Relaxed structures: Pnma TlAgTe(100) on R-3c Al2O3(01-12)

2 cells of TlAgTe(100) on 3 of Al2O3(01-12), with [010] along [2-1-10]; the film is strained by −2.0% and −2.6% in the plane and +3.5% along its normal. The learned potential PET-MAD placed the film on the substrate, for up to three pairs of terminations. DFT then relaxed up to 6 Å on each side of the interface, with the rest of the substrate held and the rest of the film rigid, and the same atoms of each slab alone.

The interface (24 Ag, 60 Al, 90 O, 24 Te and 24 Tl atoms), relaxed in r2SCAN+rVV10:
222
Lattice="4.7491 0 0 0 15.3436 0 0 0 57.6" pbc="T T F"
O 3.141 1.017 6.946
O 3.983 3.575 6.948
O 3.141 6.132 6.946
O 3.983 8.689 6.948
O 3.141 11.246 6.946
O 3.983 13.803 6.948
Al 4.614 0.123 7.355
Al 2.51 2.68 7.355
Al 4.614 5.237 7.355
Al 2.51 7.795 7.355
Al 4.614 10.352 7.355
Al 2.51 12.909 7.355
O 0.93 1.597 7.861
O 1.445 4.154 7.861
O 0.93 6.712 7.861
O 1.445 9.268 7.861
O 0.93 11.826 7.861
O 1.445 14.383 7.861
Al 2.357 0.474 8.636
Al 0.019 3.032 8.637
Al 2.357 5.589 8.636
Al 0.019 8.146 8.637
Al 2.357 10.703 8.636
Al 0.019 13.261 8.637
O 3.11 2.291 9.085
O 4.014 4.849 9.086
O 3.11 7.406 9.085
O 4.014 9.964 9.086
O 3.11 12.521 9.085
O 4.014 15.078 9.086
O 1.638 0.562 10.362
O 0.736 3.118 10.363
O 1.638 5.676 10.362
O 0.736 8.232 10.363
O 1.638 10.791 10.362
O 0.736 13.347 10.363
Al 2.376 2.348 10.748
Al 4.748 4.905 10.749
Al 2.376 7.463 10.748
Al 4.748 10.02 10.749
Al 2.376 12.577 10.748
Al 4.748 15.134 10.749
O 3.829 1.233 11.456
O 3.295 3.791 11.456
O 3.829 6.348 11.456
O 3.295 8.905 11.456
O 3.829 11.462 11.456
O 3.295 14.02 11.456
Al 2.375 0.119 12.164
Al 0 2.676 12.164
Al 2.375 5.233 12.164
Al 0 7.79 12.164
Al 2.375 10.348 12.164
Al 0 12.905 12.164
O 1.647 1.909 12.519
O 0.727 4.466 12.519
O 1.647 7.023 12.519
O 0.727 9.58 12.519
O 1.647 12.138 12.519
O 0.727 14.695 12.519
O 3.102 0.206 13.864
O 4.022 2.763 13.864
O 3.102 5.32 13.864
O 4.022 7.878 13.864
O 3.102 10.435 13.864
O 4.022 12.992 13.864
Al 2.375 1.996 14.22
Al 0 4.553 14.22
Al 2.375 7.11 14.22
Al 0 9.668 14.22
Al 2.375 12.225 14.22
Al 0 14.782 14.22
O 0.92 0.881 14.928
O 1.454 3.438 14.928
O 0.92 5.996 14.928
O 1.454 8.553 14.928
O 0.92 11.11 14.928
O 1.454 13.667 14.928
Al 0 2.323 15.636
Al 2.375 4.881 15.636
Al 0 7.438 15.636
Al 2.375 9.995 15.636
Al 0 12.552 15.636
Al 2.375 15.11 15.636
O 3.102 1.556 15.991
O 4.022 4.114 15.991
O 3.102 6.671 15.991
O 4.022 9.228 15.991
O 3.102 11.785 15.991
O 4.022 14.343 15.991
O 0.727 2.411 17.336
O 1.647 4.968 17.336
O 0.727 7.525 17.336
O 1.647 10.082 17.336
O 0.727 12.64 17.336
O 1.647 15.197 17.336
Al 2.375 1.643 17.692
Al 0 4.201 17.692
Al 2.375 6.758 17.692
Al 0 9.315 17.692
Al 2.375 11.873 17.692
Al 0 14.43 17.692
O 3.833 0.529 18.387
O 3.3 3.085 18.392
O 3.83 5.64 18.386
O 3.291 8.201 18.387
O 3.823 10.756 18.393
O 3.294 13.312 18.387
Al 0.006 1.967 19.106
Al 2.383 4.526 19.102
Al 0.002 7.082 19.093
Al 2.368 9.638 19.106
Al 4.741 12.197 19.102
Al 2.373 14.754 19.093
O 1.653 1.203 19.486
O 0.745 3.756 19.485
O 1.645 6.312 19.481
O 0.721 8.876 19.486
O 1.63 11.428 19.485
O 0.73 13.984 19.481
O 4.009 7.135 20.75
O 3.115 14.806 20.75
O 4.05 2.043 20.792
O 3.125 4.58 20.783
O 3.075 9.714 20.792
O 3.999 12.253 20.783
Al 2.396 1.304 21.203
Al 0.036 3.814 21.202
Al 2.368 6.402 21.194
Al 4.729 8.975 21.203
Al 2.339 11.485 21.202
Al 0.007 14.074 21.195
O 0.938 0.152 21.941
O 1.438 7.823 21.942
O 1.431 12.956 21.95
O 1.47 2.73 21.978
O 0.945 5.285 21.95
O 0.906 10.402 21.979
Al 2.518 4.202 22.516
Al 4.649 6.781 22.471
Al 4.606 11.873 22.516
Al 2.474 14.453 22.471
Al 4.68 1.605 22.607
Al 2.444 9.277 22.607
O 3.145 0.757 22.858
O 4.011 3.314 22.948
O 3.18 5.873 22.927
O 3.979 8.429 22.859
O 3.112 10.987 22.949
O 3.942 13.543 22.927
Tl 0.788 4.306 24.839
Tl 1.585 11.977 24.84
Te 0.945 0.733 25.422
Te 1.431 8.405 25.421
Ag 3.799 6.948 25.614
Ag 3.327 14.619 25.612
Te 3.49 4.494 27.116
Te 3.63 12.165 27.116
Ag 1.165 2.689 27.398
Ag 1.2 10.359 27.397
Tl 3.557 0.944 28.295
Tl 3.559 8.615 28.299
Tl 1.141 6.15 28.835
Tl 1.227 13.822 28.835
Ag 3.559 4.206 30.088
Ag 3.559 11.877 30.088
Te 1.185 2.732 30.266
Te 1.185 10.404 30.266
Te 3.56 6.566 31.536
Te 3.56 14.238 31.536
Ag 1.186 0.369 31.71
Ag 1.186 8.04 31.71
Tl 3.561 2.284 33.011
Tl 3.561 9.956 33.011
Tl 1.19 4.901 33.303
Tl 1.19 12.572 33.303
Ag 3.561 6.81 34.612
Ag 3.561 14.482 34.612
Te 1.186 0.611 34.777
Te 1.186 8.283 34.777
Te 3.562 4.446 36.053
Te 3.562 12.117 36.053
Ag 1.188 2.97 36.228
Ag 1.188 10.642 36.228
Tl 3.561 1.058 37.537
Tl 3.561 8.73 37.537
Tl 1.183 6.115 37.816
Tl 1.183 13.787 37.816
Ag 3.559 4.206 39.118
Ag 3.559 11.877 39.118
Te 1.185 2.732 39.296
Te 1.185 10.404 39.296
Te 3.56 6.566 40.566
Te 3.56 14.238 40.566
Ag 1.186 0.369 40.741
Ag 1.186 8.04 40.741
Tl 3.561 2.284 42.041
Tl 3.561 9.956 42.041
Tl 1.19 4.901 42.333
Tl 1.19 12.572 42.333
Ag 3.561 6.81 43.643
Ag 3.561 14.482 43.643
Te 1.186 0.611 43.807
Te 1.186 8.283 43.807
Te 3.562 4.446 45.084
Te 3.562 12.117 45.084
Ag 1.188 2.97 45.258
Ag 1.188 10.642 45.258
Tl 3.566 1.032 46.584
Tl 3.566 8.704 46.584
Tl 1.189 6.13 46.778
Tl 1.189 13.802 46.778
Ag 3.561 4.45 48.059
Ag 3.561 12.122 48.059
Te 1.186 2.808 48.31
Te 1.186 10.48 48.31
Ag 1.186 0.158 49.269
Ag 1.186 7.829 49.269
Te 3.561 6.58 49.821
Te 3.561 14.252 49.821
Tl 3.566 2.329 50.658
Tl 3.566 10.001 50.658

The strained slab of Pnma TlAgTe(100) alone (24 Ag, 24 Te and 24 Tl atoms), relaxed in r2SCAN+rVV10:
72
Lattice="4.7491 0 0 0 15.3436 0 0 0 40.32" pbc="T T F"
Tl 1.186 4.877 7.241
Tl 1.185 12.551 7.237
Te 1.182 0.465 8.043
Te 1.181 8.134 8.043
Ag 3.555 6.861 8.585
Ag 3.556 14.533 8.583
Te 3.561 4.226 9.543
Te 3.56 11.899 9.545
Ag 1.188 2.639 9.748
Ag 1.187 10.311 9.744
Tl 3.561 0.956 11.073
Tl 3.561 8.627 11.074
Tl 1.186 6.049 11.239
Tl 1.185 13.721 11.242
Ag 3.558 4.143 12.575
Ag 3.558 11.815 12.575
Te 1.184 2.669 12.753
Te 1.184 10.341 12.753
Te 3.559 6.503 14.024
Te 3.559 14.175 14.024
Ag 1.185 0.306 14.198
Ag 1.185 7.978 14.198
Tl 3.56 2.221 15.498
Tl 3.56 9.893 15.498
Tl 1.189 4.838 15.79
Tl 1.189 12.509 15.79
Ag 3.56 6.747 17.1
Ag 3.56 14.419 17.1
Te 1.185 0.548 17.264
Te 1.185 8.22 17.264
Te 3.561 4.383 18.541
Te 3.561 12.055 18.541
Ag 1.187 2.908 18.715
Ag 1.187 10.579 18.715
Tl 3.56 0.995 20.024
Tl 3.56 8.667 20.024
Tl 1.183 6.052 20.303
Tl 1.183 13.724 20.303
Ag 3.558 4.143 21.606
Ag 3.558 11.815 21.606
Te 1.184 2.669 21.783
Te 1.184 10.341 21.783
Te 3.559 6.503 23.054
Te 3.559 14.175 23.054
Ag 1.185 0.306 23.228
Ag 1.185 7.978 23.228
Tl 3.56 2.221 24.529
Tl 3.56 9.893 24.529
Tl 1.189 4.838 24.821
Tl 1.189 12.509 24.821
Ag 3.56 6.747 26.13
Ag 3.56 14.419 26.13
Te 1.185 0.548 26.295
Te 1.185 8.22 26.295
Te 3.561 4.383 27.571
Te 3.561 12.055 27.571
Ag 1.187 2.908 27.746
Ag 1.187 10.579 27.746
Tl 3.565 0.969 29.072
Tl 3.565 8.641 29.072
Tl 1.188 6.068 29.266
Tl 1.188 13.739 29.266
Ag 3.56 4.388 30.547
Ag 3.56 12.059 30.547
Te 1.186 2.745 30.797
Te 1.186 10.417 30.797
Ag 1.185 0.095 31.756
Ag 1.185 7.766 31.756
Te 3.561 6.517 32.308
Te 3.561 14.189 32.308
Tl 3.565 2.266 33.146
Tl 3.565 9.938 33.146

The interface (24 Ag, 60 Al, 90 O, 24 Te and 24 Tl atoms), relaxed in r2SCAN+rVV10:
222
Lattice="4.7491 0 0 0 15.3436 0 0 0 60.48" pbc="T T F"
O 3.141 1.017 7.877
O 3.983 3.575 7.879
O 3.141 6.132 7.877
O 3.983 8.689 7.879
O 3.141 11.246 7.877
O 3.983 13.803 7.879
Al 4.614 0.123 8.286
Al 2.51 2.68 8.286
Al 4.614 5.237 8.286
Al 2.51 7.795 8.286
Al 4.614 10.352 8.286
Al 2.51 12.909 8.286
O 0.93 1.597 8.792
O 1.445 4.154 8.792
O 0.93 6.712 8.792
O 1.445 9.268 8.792
O 0.93 11.826 8.792
O 1.445 14.383 8.792
Al 2.357 0.474 9.567
Al 0.019 3.032 9.568
Al 2.357 5.589 9.567
Al 0.019 8.146 9.568
Al 2.357 10.703 9.567
Al 0.019 13.261 9.568
O 3.11 2.291 10.016
O 4.014 4.849 10.017
O 3.11 7.406 10.016
O 4.014 9.964 10.017
O 3.11 12.521 10.016
O 4.014 15.078 10.017
O 1.638 0.562 11.293
O 0.736 3.118 11.294
O 1.638 5.676 11.293
O 0.736 8.232 11.294
O 1.638 10.791 11.293
O 0.736 13.347 11.294
Al 2.376 2.348 11.679
Al 4.748 4.905 11.68
Al 2.376 7.463 11.679
Al 4.748 10.02 11.68
Al 2.376 12.577 11.679
Al 4.748 15.134 11.68
O 3.829 1.233 12.387
O 3.295 3.791 12.387
O 3.829 6.348 12.387
O 3.295 8.905 12.387
O 3.829 11.462 12.387
O 3.295 14.02 12.387
Al 2.375 0.119 13.095
Al 0 2.676 13.095
Al 2.375 5.233 13.095
Al 0 7.79 13.095
Al 2.375 10.348 13.095
Al 0 12.905 13.095
O 1.647 1.909 13.45
O 0.727 4.466 13.45
O 1.647 7.023 13.45
O 0.727 9.58 13.45
O 1.647 12.138 13.45
O 0.727 14.695 13.45
O 3.102 0.206 14.796
O 4.022 2.763 14.796
O 3.102 5.32 14.796
O 4.022 7.878 14.796
O 3.102 10.435 14.796
O 4.022 12.992 14.796
Al 2.375 1.996 15.151
Al 0 4.553 15.151
Al 2.375 7.11 15.151
Al 0 9.668 15.151
Al 2.375 12.225 15.151
Al 0 14.782 15.151
O 0.92 0.881 15.859
O 1.454 3.438 15.859
O 0.92 5.996 15.859
O 1.454 8.553 15.859
O 0.92 11.11 15.859
O 1.454 13.667 15.859
Al 0 2.323 16.567
Al 2.375 4.881 16.567
Al 0 7.438 16.567
Al 2.375 9.995 16.567
Al 0 12.552 16.567
Al 2.375 15.11 16.567
O 3.102 1.556 16.922
O 4.022 4.114 16.922
O 3.102 6.671 16.922
O 4.022 9.228 16.922
O 3.102 11.785 16.922
O 4.022 14.343 16.922
O 0.727 2.411 18.267
O 1.647 4.968 18.267
O 0.727 7.525 18.267
O 1.647 10.082 18.267
O 0.727 12.64 18.267
O 1.647 15.197 18.267
Al 2.375 1.643 18.623
Al 0 4.201 18.623
Al 2.375 6.758 18.623
Al 0 9.315 18.623
Al 2.375 11.873 18.623
Al 0 14.43 18.623
O 3.828 0.527 19.318
O 3.296 3.085 19.317
O 3.829 5.641 19.316
O 3.296 8.198 19.319
O 3.828 10.757 19.317
O 3.295 13.313 19.316
Al 0 1.967 20.031
Al 2.376 4.526 20.029
Al 0 7.081 20.032
Al 2.375 9.639 20.031
Al 4.748 12.198 20.029
Al 2.375 14.753 20.032
O 1.642 1.199 20.42
O 0.735 3.757 20.42
O 1.644 6.315 20.417
O 0.733 8.87 20.42
O 1.639 11.429 20.42
O 0.731 13.986 20.417
O 4.015 2.029 21.695
O 3.109 4.587 21.7
O 4.024 7.126 21.703
O 3.109 9.701 21.695
O 4.014 12.259 21.7
O 3.1 14.797 21.703
Al 2.36 1.277 22.143
Al 0.016 3.842 22.14
Al 2.363 6.403 22.137
Al 0.015 8.948 22.143
Al 2.359 11.513 22.14
Al 0.012 14.074 22.137
O 0.918 0.172 22.899
O 1.445 2.722 22.912
O 0.934 5.278 22.901
O 1.457 7.844 22.899
O 0.93 10.394 22.912
O 1.441 12.95 22.901
Al 4.615 1.651 23.438
Al 2.502 4.187 23.423
Al 2.509 9.323 23.438
Al 4.622 11.86 23.423
Al 4.631 6.753 23.46
Al 2.493 14.425 23.46
O 3.136 0.754 23.811
O 3.986 3.317 23.831
O 3.987 8.425 23.811
O 3.138 10.989 23.831
O 3.131 5.863 23.856
O 3.993 13.535 23.856
Tl 1.403 6.742 26.034
Tl 0.98 14.414 26.037
Te 3.658 1.072 27.264
Te 3.469 8.744 27.264
Ag 1.27 2.398 27.581
Ag 1.108 10.07 27.577
Te 1.229 4.922 28.62
Te 1.142 12.592 28.62
Ag 3.612 6.438 28.795
Ag 3.51 14.109 28.795
Tl 1.171 0.589 30.207
Tl 1.205 8.26 30.205
Tl 3.577 3.223 30.346
Tl 3.545 10.895 30.348
Ag 1.187 5.101 31.697
Ag 1.187 12.773 31.697
Te 3.562 6.575 31.875
Te 3.562 14.247 31.875
Te 1.188 2.741 33.145
Te 1.188 10.412 33.145
Ag 3.562 1.266 33.32
Ag 3.562 8.938 33.32
Tl 1.188 7.023 34.62
Tl 1.188 14.694 34.62
Tl 3.566 4.406 34.912
Tl 3.566 12.078 34.912
Ag 1.188 2.497 36.221
Ag 1.188 10.168 36.221
Te 3.562 1.024 36.386
Te 3.562 8.695 36.386
Te 1.19 4.861 37.662
Te 1.19 12.533 37.662
Ag 3.564 6.336 37.837
Ag 3.564 14.008 37.837
Tl 1.189 0.577 39.146
Tl 1.189 8.249 39.146
Tl 3.56 3.192 39.425
Tl 3.56 10.863 39.425
Ag 1.187 5.101 40.727
Ag 1.187 12.773 40.727
Te 3.562 6.575 40.905
Te 3.562 14.247 40.905
Te 1.188 2.741 42.176
Te 1.188 10.412 42.176
Ag 3.562 1.266 42.35
Ag 3.562 8.938 42.35
Tl 1.188 7.023 43.65
Tl 1.188 14.694 43.65
Tl 3.566 4.406 43.943
Tl 3.566 12.078 43.943
Ag 1.188 2.497 45.252
Ag 1.188 10.168 45.252
Te 3.562 1.024 45.417
Te 3.562 8.695 45.417
Te 1.19 4.861 46.693
Te 1.19 12.533 46.693
Ag 3.564 6.336 46.867
Ag 3.564 14.008 46.867
Tl 1.189 0.601 48.194
Tl 1.189 8.272 48.194
Tl 3.562 3.225 48.349
Tl 3.562 10.897 48.349
Ag 1.181 5.07 49.783
Ag 1.181 12.742 49.783
Te 3.557 6.597 49.898
Te 3.557 14.269 49.898
Ag 3.579 1.457 50.938
Ag 3.579 9.129 50.938
Te 1.202 2.797 51.393
Te 1.202 10.469 51.393
Tl 3.579 4.763 52.591
Tl 3.579 12.435 52.591

The strained slab of Pnma TlAgTe(100) alone (24 Ag, 24 Te and 24 Tl atoms), relaxed in r2SCAN+rVV10:
72
Lattice="4.7491 0 0 0 15.3436 0 0 0 40.32" pbc="T T F"
Tl 1.192 6.75 6.86
Tl 1.192 14.421 6.86
Te 3.563 1.036 8.059
Te 3.563 8.708 8.059
Ag 1.19 2.334 8.562
Ag 1.19 10.006 8.562
Te 1.181 4.899 9.528
Te 1.181 12.57 9.528
Ag 3.555 6.413 9.614
Ag 3.555 14.085 9.614
Tl 1.183 0.557 11.096
Tl 1.183 8.229 11.096
Tl 3.557 3.209 11.236
Tl 3.557 10.881 11.236
Ag 1.181 5.124 12.575
Ag 1.181 12.796 12.575
Te 3.556 6.598 12.753
Te 3.556 14.27 12.753
Te 1.182 2.763 14.023
Te 1.182 10.435 14.023
Ag 3.557 1.289 14.197
Ag 3.557 8.961 14.197
Tl 1.183 7.045 15.498
Tl 1.183 14.717 15.498
Tl 3.561 4.429 15.79
Tl 3.561 12.101 15.79
Ag 1.183 2.519 17.099
Ag 1.183 10.191 17.099
Te 3.557 1.046 17.264
Te 3.557 8.718 17.264
Te 1.184 4.884 18.54
Te 1.184 12.556 18.54
Ag 3.559 6.359 18.715
Ag 3.559 14.031 18.715
Tl 1.183 0.6 20.024
Tl 1.183 8.271 20.024
Tl 3.555 3.214 20.303
Tl 3.555 10.886 20.303
Ag 1.181 5.124 21.605
Ag 1.181 12.796 21.605
Te 3.556 6.598 21.783
Te 3.556 14.27 21.783
Te 1.182 2.763 23.054
Te 1.182 10.435 23.054
Ag 3.557 1.289 23.228
Ag 3.557 8.961 23.228
Tl 1.183 7.045 24.528
Tl 1.183 14.717 24.528
Tl 3.561 4.429 24.82
Tl 3.561 12.101 24.82
Ag 1.183 2.519 26.13
Ag 1.183 10.191 26.13
Te 3.557 1.046 26.294
Te 3.557 8.718 26.294
Te 1.184 4.884 27.571
Te 1.184 12.556 27.571
Ag 3.559 6.359 27.745
Ag 3.559 14.031 27.745
Tl 1.184 0.623 29.072
Tl 1.184 8.295 29.072
Tl 3.557 3.248 29.227
Tl 3.557 10.919 29.227
Ag 1.176 5.093 30.661
Ag 1.176 12.765 30.661
Te 3.552 6.62 30.776
Te 3.552 14.292 30.776
Ag 3.574 1.48 31.816
Ag 3.574 9.152 31.816
Te 1.197 2.82 32.271
Te 1.197 10.492 32.271
Tl 3.574 4.786 33.469
Tl 3.574 12.458 33.469
